Relaxed structures: Ag(001) on Hf-ended SrHfO3(010) (orthorhombic perovskite structure)

The metal film is strained to fit the substrate, and the learned potential PET-MAD placed it. DFT then relaxed the substrate's upper half and the film's two nearest planes, with the rest of the film rigid.

The strained film alone (36 Ag atoms), relaxed in r2SCAN+rVV10:
36
Lattice="5.7537 5.781 0 -5.7537 5.781 0 0 0 26.4699" pbc="T T F"
Ag 2.08 4.018 14.1
Ag 0.159 5.948 14.093
Ag 4.125 6.076 14.134
Ag -1.746 7.885 14.099
Ag 2.204 8.001 14.085
Ag 0.296 9.941 14.122
Ag 1.176 1.2 14.407
Ag -0.749 3.122 14.466
Ag -2.647 5.065 14.468
Ag 4.05 4.085 16.239
Ag 2.129 6.011 16.239
Ag 0.221 7.941 16.236
Ag -0.793 1.161 16.607
Ag -2.727 3.079 16.593
Ag 1.217 3.184 16.594
Ag -4.634 5.021 16.6
Ag -0.706 5.108 16.601
Ag -2.623 7.041 16.59
Ag 1.157 1.21 18.753
Ag -0.761 3.137 18.753
Ag 3.074 3.137 18.753
Ag -2.679 5.064 18.753
Ag 1.157 5.064 18.753
Ag 4.992 5.064 18.753
Ag -0.761 6.991 18.753
Ag 3.075 6.991 18.753
Ag 1.157 8.918 18.753
Ag -0.761 1.21 20.79
Ag -2.679 3.137 20.79
Ag 1.157 3.137 20.79
Ag -4.597 5.064 20.79
Ag -0.761 5.064 20.79
Ag 3.075 5.064 20.79
Ag -2.679 6.991 20.79
Ag 1.157 6.991 20.79
Ag -0.761 8.918 20.79

The substrate's slab alone (8 Hf, 24 O and 8 Sr atoms), relaxed in r2SCAN+rVV10:
40
Lattice="5.7537 5.781 0 -5.7537 5.781 0 0 0 26.4699" pbc="T T F"
O -0.382 3.041 5.5
O -2.494 5.931 5.5
O 3.259 5.931 5.5
O -0.383 8.822 5.5
Sr -0.099 5.559 5.641
Sr -2.777 8.449 5.641
Sr 2.976 8.449 5.641
Sr -0.099 11.34 5.641
O 1.665 4.096 7.228
O -4.542 6.987 7.228
O 1.212 6.987 7.228
O 1.665 9.878 7.228
Hf 0.007 2.865 7.483
Hf -2.884 5.756 7.483
Hf 2.87 5.756 7.483
Hf 0.007 8.646 7.483
O -1.626 1.633 7.821
O -1.251 4.524 7.821
O 4.503 4.524 7.821
O -1.626 7.414 7.821
O 0.384 2.862 9.561
O -3.264 5.752 9.561
O 2.49 5.752 9.561
O 0.384 8.643 9.561
Sr -0.06 0.102 9.686
Sr -2.82 2.993 9.685
Sr 2.934 2.993 9.685
Sr -0.06 5.883 9.686
O -1.488 1.511 11.303
O -1.396 4.402 11.305
O 4.357 4.402 11.305
O -1.488 7.293 11.303
Hf 0.057 2.924 11.492
Hf -2.94 5.814 11.493
Hf 2.814 5.814 11.493
Hf 0.057 8.705 11.492
O 1.364 1.398 11.789
O -4.249 4.29 11.788
O 1.505 4.29 11.788
O 1.364 7.179 11.789

The strained film alone (36 Ag atoms), relaxed in r2SCAN+rVV10:
36
Lattice="5.7537 5.781 0 -5.7537 5.781 0 0 0 26.4699" pbc="T T F"
Ag -0.195 2.373 13.77
Ag -2.113 4.3 13.77
Ag 1.723 4.3 13.77
Ag -4.031 6.227 13.77
Ag -0.195 6.227 13.77
Ag 3.641 6.227 13.77
Ag -2.113 8.154 13.77
Ag 1.723 8.154 13.77
Ag -0.195 10.081 13.77
Ag -0.194 0.446 15.951
Ag -2.112 2.373 15.951
Ag 1.724 2.373 15.951
Ag -4.03 4.3 15.951
Ag -0.194 4.3 15.951
Ag 3.642 4.3 15.951
Ag -2.112 6.227 15.951
Ag 1.724 6.227 15.951
Ag -0.194 8.154 15.951
Ag -0.194 2.374 18.145
Ag -2.112 4.301 18.145
Ag 1.723 4.301 18.145
Ag -4.03 6.228 18.145
Ag -0.195 6.228 18.145
Ag 3.641 6.228 18.145
Ag -2.112 8.155 18.145
Ag 1.723 8.155 18.145
Ag -0.194 10.082 18.145
Ag -0.195 0.447 20.182
Ag -2.112 2.374 20.182
Ag 1.723 2.374 20.182
Ag -4.03 4.301 20.182
Ag -0.195 4.301 20.182
Ag 3.641 4.301 20.182
Ag -2.112 6.228 20.182
Ag 1.723 6.228 20.182
Ag -0.195 8.155 20.182
